Relaxed structures: Fm-3m NaBr(100) on R-3m TlBiS2(10-14)

2 cells of NaBr(100) on 1 of TlBiS2(10-14), with [011] along [1-210]; the film is strained by +5.0% and −1.6% in the plane and −0.5% along its normal. The learned potential PET-MAD placed the film on the substrate, for up to three pairs of terminations. DFT then relaxed up to 6 Å on each side of the interface, with the rest of the substrate held and the rest of the film rigid, and the same atoms of each slab alone.

The interface (8 Bi, 14 Br, 14 Na, 16 S and 8 Tl atoms), relaxed in r2SCAN+rVV10:
60
Lattice="4.1005 0 0 0 8.7439 0 0 0 56" pbc="T T F"
Tl 2.053 3.996 7.11
S 4.098 6.498 7.322
Bi 2.046 8.302 7.432
S 4.097 1.662 7.494
S 2.055 8.417 10.026
Bi 0.005 1.71 10.168
S 2.057 3.604 10.347
Tl 0.007 6.008 10.293
S 0 1.541 13.137
Bi 2.05 3.501 13.282
Tl 2.05 7.873 13.282
S 0 5.462 13.427
S 2.05 3.464 16.122
Tl 0 1.052 16.267
Bi 0 5.424 16.267
S 2.05 7.385 16.413
S 0 5.387 19.108
Tl 2.05 2.975 19.253
Bi 2.05 7.347 19.253
S 0 0.564 19.398
S 2.05 7.31 22.093
Bi 0 0.526 22.238
Tl 0 4.898 22.238
S 2.05 2.487 22.384
S 0.002 0.438 25.055
Bi 2.052 2.341 25.279
Tl 2.053 6.742 25.253
S 0.002 4.33 25.443
S 2.052 2.299 28.084
Bi 0.003 4.35 28.122
Tl 0.002 8.638 28.109
S 2.052 6.198 28.326
Na 2.05 2.013 31.151
Na 2.051 6.425 31.181
Br 0 4.18 31.294
Br 0 8.614 31.329
Br 2.05 2.035 34.179
Na 0 4.207 34.209
Br 2.05 6.391 34.173
Na 0 8.592 34.208
Na 2.051 2.028 37.119
Br 0.001 4.214 37.119
Na 2.051 6.4 37.119
Br 0.001 8.586 37.119
Br 2.051 2.028 40.05
Na 0.001 4.214 40.05
Br 2.051 6.4 40.05
Na 0.001 8.586 40.05
Na 2.051 2.028 42.98
Br 0.001 4.214 42.98
Na 2.051 6.4 42.98
Br 0.001 8.586 42.98
Br 2.05 2.025 45.895
Na 0.012 4.218 45.934
Br 2.05 6.397 45.895
Na 0.012 8.59 45.934
Na 2.056 2.026 48.776
Na 2.056 6.398 48.776
Br 0.004 4.21 48.901
Br 0.004 8.582 48.901

The strained slab of Fm-3m NaBr(100) alone (14 Br and 14 Na atoms), relaxed in r2SCAN+rVV10:
28
Lattice="4.1005 0 0 0 8.7439 0 0 0 30.72" pbc="T T F"
Br 0.007 4.21 6.514
Br 0.008 8.58 6.51
Na 2.058 2.032 6.642
Na 2.062 6.398 6.642
Br 2.051 2.023 9.515
Na 0.001 4.208 9.475
Br 2.051 6.396 9.516
Na 4.098 8.58 9.474
Na 2.054 2.029 12.429
Br 0.004 4.215 12.429
Na 2.054 6.401 12.429
Br 0.004 8.587 12.429
Br 2.054 2.029 15.359
Na 0.004 4.215 15.359
Br 2.054 6.401 15.359
Na 0.004 8.587 15.359
Na 2.054 2.029 18.29
Br 0.004 4.215 18.29
Na 2.054 6.401 18.29
Br 0.004 8.587 18.29
Br 2.053 2.026 21.204
Na 0.014 4.218 21.244
Br 2.053 6.398 21.204
Na 0.014 8.59 21.244
Na 2.059 2.027 24.085
Na 2.059 6.399 24.085
Br 0.006 4.21 24.21
Br 0.006 8.582 24.21
